Relaxed point defects in MgHg2Cd2Te5 (I-4m2)

Each is one defect in a periodic cell, named by the atoms that it adds and removes. Nearby atoms may have rearranged, and its site needn't be the most stable one. Unless it was free, the lattice is the bulk crystal's, which may come from another functional.

Hg in place of one Te atom (Cd20Hg21Mg10Te49, charge +2), relaxed in r2SCAN+rVV10:
100
Lattice="13.8174 -4.6058 0 -4.6058 -13.8174 0 2.3029 2.3029 -16.217" pbc="T T T"
Mg 2.335 -6.904 -16.199
Mg 11.515 -6.901 -16.198
Mg 2.301 -2.288 -16.197
Te 6.913 -13.815 -14.671
Te 11.511 -13.817 -14.705
Te 2.306 -9.216 -14.66
Te 6.901 -9.211 -14.674
Te 2.304 -4.597 -14.65
Te 6.908 -4.601 -14.668
Te 11.514 -4.591 -14.656
Te 6.911 0.002 -14.661
Te 11.513 -9.199 -14.631
Te 2.295 0.012 -14.633
Cd 9.235 -13.827 -13.072
Cd -0.027 -9.204 -13.072
Cd 4.615 -13.821 -13.041
Cd 4.609 -9.211 -13.033
Cd 9.189 -9.234 -13.026
Cd 0.011 -4.611 -13.007
Cd 4.613 -4.59 -13.026
Cd 9.208 -4.62 -13.032
Cd 13.801 -4.598 -13.009
Cd 4.615 0.03 -13.025
Te 9.166 -16.088 -11.382
Te 9.146 -11.558 -11.393
Te 0.048 -11.467 -11.385
Te 4.61 -11.519 -11.413
Te 0.049 -6.941 -11.382
Te 4.608 -6.905 -11.413
Te 9.211 -6.928 -11.406
Te 13.82 -6.906 -11.385
Te 4.607 -2.279 -11.406
Te 9.213 -2.307 -11.418
Hg -2.303 -11.927 -10.024
Hg 11.501 -11.091 -10.04
Hg 11.507 -6.964 -9.778
Hg 6.91 -6.873 -9.785
Hg 6.912 -2.342 -9.789
Hg 2.311 -2.245 -9.775
Hg 2.357 -11.6 -9.732
Hg 6.849 -11.44 -9.718
Hg 2.361 -6.827 -9.72
Hg 11.457 -2.397 -9.728
Te 6.911 -13.825 -8.186
Te 2.298 -9.222 -8.185
Te 2.376 -13.864 -8.111
Hg 11.501 -13.818 -8.128
Te 6.843 -9.17 -8.109
Te 11.475 -4.666 -8.112
Te 2.356 -4.55 -8.113
Te 6.913 -4.607 -8.112
Te 11.513 -9.213 -8.035
Te 2.316 0.003 -8.026
Hg 0.105 -13.88 -6.492
Hg 9.114 -9.159 -6.494
Hg 13.742 -4.666 -6.492
Hg 0.088 -4.563 -6.501
Hg 4.662 -13.82 -6.435
Hg 4.549 -9.222 -6.438
Hg 4.651 -4.624 -6.427
Hg 9.177 -4.606 -6.43
Hg 8.797 -13.816 -6.187
Hg 0.421 -9.218 -6.176
Te 9.258 -16.172 -4.842
Te -0.026 -11.573 -4.825
Te 4.604 -11.519 -4.825
Te 9.239 -11.465 -4.829
Te -0.046 -6.858 -4.832
Te 4.578 -6.924 -4.813
Te 9.199 -6.913 -4.81
Te -0.004 -2.313 -4.812
Te 4.609 -2.312 -4.813
Te 9.232 -2.302 -4.812
Cd 6.939 -16.128 -3.199
Cd 2.299 -11.537 -3.195
Cd 6.913 -11.496 -3.202
Cd 2.27 -6.908 -3.19
Cd 6.888 -6.921 -3.19
Cd 11.506 -6.932 -3.188
Cd 2.304 -2.31 -3.19
Cd 6.919 -2.314 -3.192
Cd -2.297 -11.49 -3.149
Cd 11.507 -11.535 -3.144
Te -2.296 -13.824 -1.567
Te 2.305 -13.83 -1.563
Te 6.91 -13.81 -1.587
Te 2.304 -9.223 -1.578
Te 6.916 -9.212 -1.553
Te 2.289 -4.608 -1.558
Te 6.9 -4.616 -1.564
Te 11.514 -4.618 -1.573
Te -2.298 -9.209 -1.52
Te 11.512 -9.217 -1.544
Mg 0.005 -13.818 -0.003
Mg 4.613 -13.816 -0.014
Mg 9.186 -13.779 0.001
Mg 4.603 -9.202 -0.008
Mg 4.603 -4.604 -0.005
Mg 9.206 -4.601 -0.014
Mg 0.001 -0.024 -0.02

One Te vacancy (Cd20Hg20Mg10Te49, charge +2), relaxed in r2SCAN+rVV10:
99
Lattice="13.8174 -4.6058 0 -4.6058 -13.8174 0 2.3029 2.3029 -16.217" pbc="T T T"
Mg 2.333 -6.903 -16.204
Mg 11.5 -6.914 -16.21
Mg 2.294 -2.28 -16.202
Te 6.906 -13.82 -14.664
Te 11.504 -13.815 -14.714
Te 2.297 -9.213 -14.663
Te 6.882 -9.205 -14.683
Te 2.307 -4.594 -14.664
Te 11.484 -4.608 -14.662
Te 6.918 0 -14.67
Te 11.508 -9.203 -14.632
Te 6.893 -4.601 -14.647
Te 2.288 0.011 -14.626
Cd 9.235 -13.832 -13.079
Cd -0.038 -9.204 -13.086
Cd 4.606 -13.822 -13.03
Cd 4.597 -9.214 -13.031
Cd 9.17 -9.215 -13.049
Cd 0.02 -4.603 -13.027
Cd 4.594 -4.592 -13.009
Cd 9.195 -4.62 -13.012
Cd 13.771 -4.61 -13.032
Cd 4.625 0.004 -13.042
Te 9.137 -16.105 -11.405
Te 0.064 -11.488 -11.418
Te 4.601 -11.518 -11.407
Te 9.124 -11.541 -11.421
Te 0.056 -6.931 -11.408
Te 4.594 -6.915 -11.405
Te 9.206 -6.931 -11.398
Te 13.805 -6.907 -11.392
Te 4.585 -2.281 -11.393
Te 9.202 -2.304 -11.402
Hg -2.301 -12.091 -10.168
Hg 11.492 -10.937 -10.169
Hg 6.901 -6.875 -9.782
Hg 11.504 -6.946 -9.766
Hg 6.89 -2.35 -9.788
Hg 2.28 -2.246 -9.768
Hg 2.35 -11.608 -9.724
Hg 6.845 -11.426 -9.716
Hg 2.348 -6.835 -9.716
Hg 11.45 -2.385 -9.721
Te 6.888 -13.816 -8.183
Te 2.302 -9.227 -8.181
Te 2.346 -13.872 -8.114
Te 6.841 -9.164 -8.104
Te 11.452 -4.654 -8.108
Te 2.349 -4.553 -8.119
Te 6.899 -4.61 -8.11
Te 11.513 -9.2 -8.041
Te 2.294 -0.002 -8.034
Hg 0.079 -13.882 -6.499
Hg 4.635 -13.822 -6.454
Hg 9.122 -9.169 -6.502
Hg 13.72 -4.665 -6.497
Hg 0.088 -4.569 -6.5
Hg 4.546 -9.236 -6.441
Hg 4.634 -4.625 -6.435
Hg 9.157 -4.605 -6.428
Hg 8.619 -13.82 -6.051
Hg 0.568 -9.229 -6.051
Te 9.229 -16.192 -4.807
Te -0.021 -11.597 -4.801
Te 4.593 -11.529 -4.828
Te 9.221 -11.452 -4.802
Te -0.037 -6.851 -4.812
Te 4.569 -6.927 -4.826
Te 9.198 -6.918 -4.82
Te -0.011 -2.314 -4.818
Te 4.596 -2.312 -4.823
Te 9.222 -2.299 -4.821
Cd 6.908 -16.15 -3.174
Cd 2.305 -11.555 -3.179
Cd 6.888 -11.489 -3.186
Cd 2.282 -6.886 -3.176
Cd 6.883 -6.928 -3.209
Cd 11.498 -6.927 -3.19
Cd 2.297 -2.305 -3.193
Cd 6.908 -2.314 -3.206
Cd -2.307 -11.486 -3.138
Cd 11.507 -11.544 -3.133
Te -2.306 -13.822 -1.564
Te 2.304 -13.844 -1.556
Te 6.901 -13.816 -1.586
Te 2.293 -9.22 -1.592
Te 6.898 -4.622 -1.583
Te 11.5 -4.63 -1.553
Te -2.304 -9.212 -1.51
Te 6.892 -9.208 -1.55
Te 11.504 -9.218 -1.547
Te 2.293 -4.594 -1.546
Mg -0.001 -13.816 -0.006
Mg 4.611 -13.821 -0.007
Mg 9.176 -13.778 0
Mg 4.579 -9.19 -0.006
Mg 4.613 -4.613 -0.003
Mg 9.186 -4.61 -0.007
Mg -0.006 -0.03 -0.014

One Hg vacancy (Cd20Hg19Mg10Te50, charge -2), relaxed in r2SCAN+rVV10:
99
Lattice="13.8174 -4.6058 0 -4.6058 -13.8174 0 2.3029 2.3029 -16.217" pbc="T T T"
Mg -2.293 -11.506 -16.187
Mg 2.293 -11.51 -16.21
Mg 6.917 -11.537 -16.206
Mg 11.525 -11.533 -16.199
Mg 2.286 -6.918 -16.203
Mg 11.539 -6.894 -16.203
Mg 2.304 -2.274 -16.195
Mg 6.891 -2.279 -16.207
Mg 11.516 -2.299 -16.209
Te 6.902 -9.215 -14.661
Te 11.521 -9.207 -14.654
Te 2.301 -4.6 -14.656
Te 6.911 -4.6 -14.665
Te 6.931 -13.832 -14.624
Te 11.511 -13.817 -14.623
Te 2.268 -9.221 -14.629
Te 11.542 -4.59 -14.632
Te 2.308 0.013 -14.627
Te 6.883 0.017 -14.632
Cd 4.602 -13.819 -13.007
Cd 4.593 -9.222 -13.004
Cd 9.209 -9.243 -12.992
Cd 0.004 -4.611 -12.967
Cd 4.609 -4.575 -12.991
Cd 9.218 -4.594 -13.003
Cd 9.212 -13.947 -12.915
Cd -0.009 -9.338 -12.916
Cd 13.826 -4.484 -12.92
Cd 4.608 0.133 -12.919
Te 4.591 -11.518 -11.371
Te 9.237 -11.548 -11.372
Te -0.058 -6.939 -11.374
Te 4.592 -6.903 -11.383
Te 9.224 -6.915 -11.383
Te 13.87 -6.886 -11.38
Te 4.582 -2.266 -11.381
Te 9.228 -2.3 -11.367
Te 9.53 -16.125 -11.208
Te -0.317 -11.514 -11.206
Hg 2.134 -11.498 -9.936
Hg 11.686 -2.327 -9.934
Hg 6.928 -11.58 -9.735
Hg 2.245 -6.928 -9.745
Hg 6.906 -6.908 -9.738
Hg 11.568 -6.886 -9.744
Hg 6.884 -2.234 -9.736
Hg 11.497 -11.674 -9.564
Hg 2.317 -2.139 -9.579
Te 2.312 0.339 -8.351
Te -2.302 -9.552 -8.343
Te 6.955 -13.885 -8.125
Te 2.261 -13.751 -8.123
Te 2.258 -9.24 -8.131
Te 6.904 -9.228 -8.115
Te 11.524 -9.234 -8.128
Te 2.302 -4.577 -8.136
Te 6.914 -4.587 -8.119
Te 11.561 -4.579 -8.126
Hg -0.181 -13.838 -6.604
Hg 4.609 -13.822 -6.566
Hg 9.394 -13.819 -6.603
Hg -0.183 -9.201 -6.607
Hg 14.011 -4.63 -6.617
Hg 4.557 -9.222 -6.513
Hg 9.224 -9.228 -6.486
Hg 0.009 -4.608 -6.476
Hg 4.596 -4.598 -6.489
Hg 9.258 -4.605 -6.515
Te 9.215 -16.135 -4.896
Te 9.221 -11.557 -4.869
Te -0.007 -11.517 -4.894
Te -0.015 -6.941 -4.873
Te 0.012 -2.271 -4.876
Te 4.589 -2.271 -4.866
Te 4.601 -11.529 -4.843
Te 4.596 -6.911 -4.839
Te 9.212 -6.91 -4.839
Te 9.21 -2.297 -4.847
Cd -2.305 -11.528 -3.274
Cd 6.938 -16.136 -3.241
Cd 2.267 -11.527 -3.238
Cd 6.918 -11.537 -3.224
Cd 11.512 -11.528 -3.224
Cd 2.277 -6.917 -3.221
Cd 6.904 -6.902 -3.206
Cd 11.535 -6.894 -3.225
Cd 2.298 -2.291 -3.224
Cd 6.896 -2.29 -3.23
Te -2.307 -13.811 -1.57
Te 2.301 -13.82 -1.551
Te 6.917 -13.837 -1.562
Te -2.305 -9.233 -1.577
Te 2.291 -9.224 -1.563
Te 6.927 -9.22 -1.565
Te 11.529 -9.21 -1.582
Te 2.293 -4.603 -1.577
Te 6.896 -4.59 -1.557
Te 11.52 -4.605 -1.555
Mg 4.607 -9.212 -0.011

One Cd vacancy (Cd19Hg20Mg10Te50, charge -2), relaxed in r2SCAN+rVV10:
99
Lattice="13.8174 -4.6058 0 -4.6058 -13.8174 0 2.3029 2.3029 -16.217" pbc="T T T"
Te 6.921 -13.814 -14.666
Te 11.523 -13.821 -14.706
Te 2.295 -9.209 -14.71
Te 6.91 -9.213 -14.664
Te 11.521 -9.239 -14.691
Te 2.295 -4.619 -14.691
Te 6.905 -4.597 -14.663
Te 11.526 -4.603 -14.667
Te 2.312 0.026 -14.694
Te 6.902 0.035 -14.691
Cd 0.001 -9.224 -13.06
Cd 4.599 -13.805 -13.039
Cd 9.25 -13.835 -13.034
Cd 4.573 -9.22 -13.048
Cd 9.229 -9.228 -13.024
Cd 0.001 -4.615 -13.029
Cd 4.583 -4.603 -13.023
Cd 9.218 -4.595 -13.018
Cd 13.843 -4.591 -13.021
Cd 4.605 0.022 -13.032
Te 9.244 -16.12 -11.373
Te -0.02 -11.505 -11.387
Te 4.603 -11.513 -11.385
Te 9.229 -11.531 -11.386
Te -0.012 -6.928 -11.401
Te 4.59 -6.92 -11.396
Te 9.233 -6.908 -11.391
Te 13.84 -6.907 -11.397
Te 4.598 -2.289 -11.397
Te 9.214 -2.285 -11.384
Hg 6.907 -6.914 -9.75
Hg 11.525 -11.591 -9.692
Hg 2.286 -11.521 -9.737
Hg 6.916 -11.547 -9.734
Hg 2.277 -6.916 -9.729
Hg 11.545 -6.904 -9.72
Hg 6.897 -2.279 -9.731
Hg 11.53 -2.303 -9.731
Hg 2.31 -2.239 -9.693
Hg -2.288 -11.517 -9.646
Te 2.276 -13.807 -8.08
Te 6.949 -13.832 -8.076
Te 2.279 -9.224 -8.093
Te 6.917 -9.222 -8.111
Te 11.531 -9.227 -8.112
Te 2.303 -4.6 -8.112
Te 6.921 -4.605 -8.111
Te 11.564 -4.596 -8.084
Te -2.292 -9.229 -8.019
Te 2.319 0.008 -8.024
Hg 4.611 -13.827 -6.489
Hg 4.599 -9.237 -6.476
Hg 4.608 -4.577 -6.452
Hg 9.239 -4.594 -6.473
Hg 9.227 -9.258 -6.448
Hg 0.006 -4.617 -6.415
Hg 9.187 -14.028 -6.324
Hg 0.042 -13.623 -6.319
Hg 0.054 -9.427 -6.336
Hg 13.799 -4.408 -6.325
Te 9.226 -11.559 -4.834
Te 4.579 -11.531 -4.828
Te -0.032 -6.956 -4.848
Te 4.595 -6.918 -4.839
Te 9.221 -6.914 -4.838
Te 0.034 -2.275 -4.848
Te 4.598 -2.273 -4.836
Te 9.244 -2.3 -4.824
Te 9.522 -16.127 -4.576
Te -0.296 -11.517 -4.582
Cd 7.034 -16.129 -3.314
Cd 2.187 -11.515 -3.312
Cd 6.916 -11.547 -3.222
Cd 2.262 -6.921 -3.217
Cd 6.908 -6.912 -3.214
Cd 11.555 -6.91 -3.219
Cd 6.904 -2.278 -3.22
Cd 11.515 -11.645 -3.114
Cd 2.306 -2.184 -3.115
Te -2.302 -13.587 -1.746
Te -2.301 -9.444 -1.729
Te 2.295 -13.795 -1.581
Te 6.923 -13.848 -1.584
Te 2.284 -9.233 -1.582
Te 6.904 -9.225 -1.572
Te 11.514 -9.233 -1.587
Te 2.302 -4.596 -1.587
Te 6.917 -4.598 -1.571
Te 11.542 -4.597 -1.588
Mg -4.486 -13.812 -0.112
Mg -0.109 -13.804 -0.118
Mg 9.321 -13.827 -0.109
Mg -0.111 -9.208 -0.105
Mg 4.611 -13.816 -0.04
Mg 4.582 -9.209 -0.022
Mg 9.224 -9.222 -0.014
Mg 0 -4.6 -0.018
Mg 4.597 -4.587 -0.015
Mg 9.245 -4.601 -0.028

One Mg vacancy (Cd20Hg20Mg9Te50, charge -2), relaxed in r2SCAN+rVV10:
99
Lattice="13.8174 -4.6058 0 -4.6058 -13.8174 0 2.3029 2.3029 -16.217" pbc="T T T"
Mg 11.518 -11.609 -16.156
Mg 6.915 -11.528 -16.212
Mg 6.909 -2.281 -16.213
Mg 2.305 -2.202 -16.16
Te 2.302 0.205 -14.852
Te 11.514 -14.011 -14.843
Te 2.285 -9.21 -14.658
Te 11.516 -9.22 -14.676
Te 2.298 -4.588 -14.675
Te 6.912 -4.6 -14.651
Te 11.531 -4.6 -14.663
Te 6.925 -13.826 -14.649
Te 6.905 -9.208 -14.648
Te 6.895 0.017 -14.649
Cd 9.358 -13.798 -13.13
Cd -0.146 -9.191 -13.136
Cd 13.962 -4.623 -13.144
Cd 4.459 -0.011 -13.137
Cd 4.607 -13.819 -13.038
Cd 4.577 -9.212 -13.019
Cd 9.228 -9.225 -13.015
Cd -0.002 -4.606 -13.02
Cd 4.589 -4.59 -13.018
Cd 9.24 -4.608 -13.022
Te 9.23 -16.123 -11.465
Te -0.018 -11.51 -11.462
Te 4.603 -11.518 -11.383
Te 9.219 -11.538 -11.402
Te -0.009 -6.927 -11.411
Te 4.6 -6.9 -11.386
Te 9.221 -6.914 -11.383
Te 13.826 -6.886 -11.419
Te 4.597 -2.273 -11.41
Te 9.223 -2.304 -11.385
Hg -2.304 -11.52 -9.809
Hg 2.241 -11.518 -9.794
Hg 6.92 -11.533 -9.752
Hg 2.297 -2.29 -9.754
Hg 6.898 -2.294 -9.766
Hg 11.58 -2.313 -9.788
Hg 11.517 -11.518 -9.744
Hg 2.274 -6.898 -9.749
Hg 6.909 -6.905 -9.741
Hg 11.547 -6.902 -9.746
Te 2.303 -13.809 -8.116
Te 6.923 -13.837 -8.11
Te 11.505 -13.835 -8.116
Te 2.293 -9.219 -8.122
Te 6.917 -9.218 -8.109
Te 11.532 -9.21 -8.103
Te 2.297 -4.596 -8.105
Te 6.916 -4.595 -8.108
Te 11.539 -4.598 -8.103
Te 2.293 0.015 -8.111
Hg 4.61 -13.853 -6.475
Hg -0.005 -13.826 -6.47
Hg -0.013 -9.226 -6.466
Hg 4.597 -9.219 -6.482
Hg 9.225 -9.205 -6.456
Hg 4.606 -4.582 -6.463
Hg 9.23 -4.602 -6.463
Hg 9.216 -13.887 -6.431
Hg 13.828 -4.609 -6.409
Hg 0.005 -4.549 -6.42
Te 9.214 -16.143 -4.756
Te -0.023 -11.525 -4.818
Te 4.6 -11.526 -4.838
Te 9.213 -11.529 -4.837
Te -0.002 -6.909 -4.836
Te 4.612 -6.91 -4.834
Te 9.243 -6.903 -4.814
Te 0.01 -2.288 -4.757
Te 4.592 -2.295 -4.806
Te 9.239 -2.312 -4.802
Cd 2.29 -11.533 -3.203
Cd 6.908 -11.544 -3.199
Cd 11.514 -11.521 -3.179
Cd 2.303 -6.886 -3.196
Cd 6.926 -6.896 -3.204
Cd 6.914 -2.303 -3.198
Cd 6.899 -16.267 -3.076
Cd -2.281 -11.667 -3.086
Cd 11.505 -6.765 -3.085
Cd 2.328 -2.161 -3.078
Te 6.915 -13.836 -1.56
Te -2.314 -9.234 -1.572
Te 2.303 -9.213 -1.568
Te 6.912 -9.218 -1.571
Te 11.53 -9.201 -1.574
Te 2.304 -4.592 -1.562
Te 2.293 -13.821 -1.543
Te 6.922 -4.606 -1.548
Te -2.5 -13.82 -1.373
Te 11.714 -4.612 -1.373
Mg -0.095 -13.813 -0.06
Mg 9.31 -4.602 -0.062
Mg -0.017 -9.212 -0.004
Mg 4.609 -9.208 -0.001
Mg 9.233 -9.206 -0.007
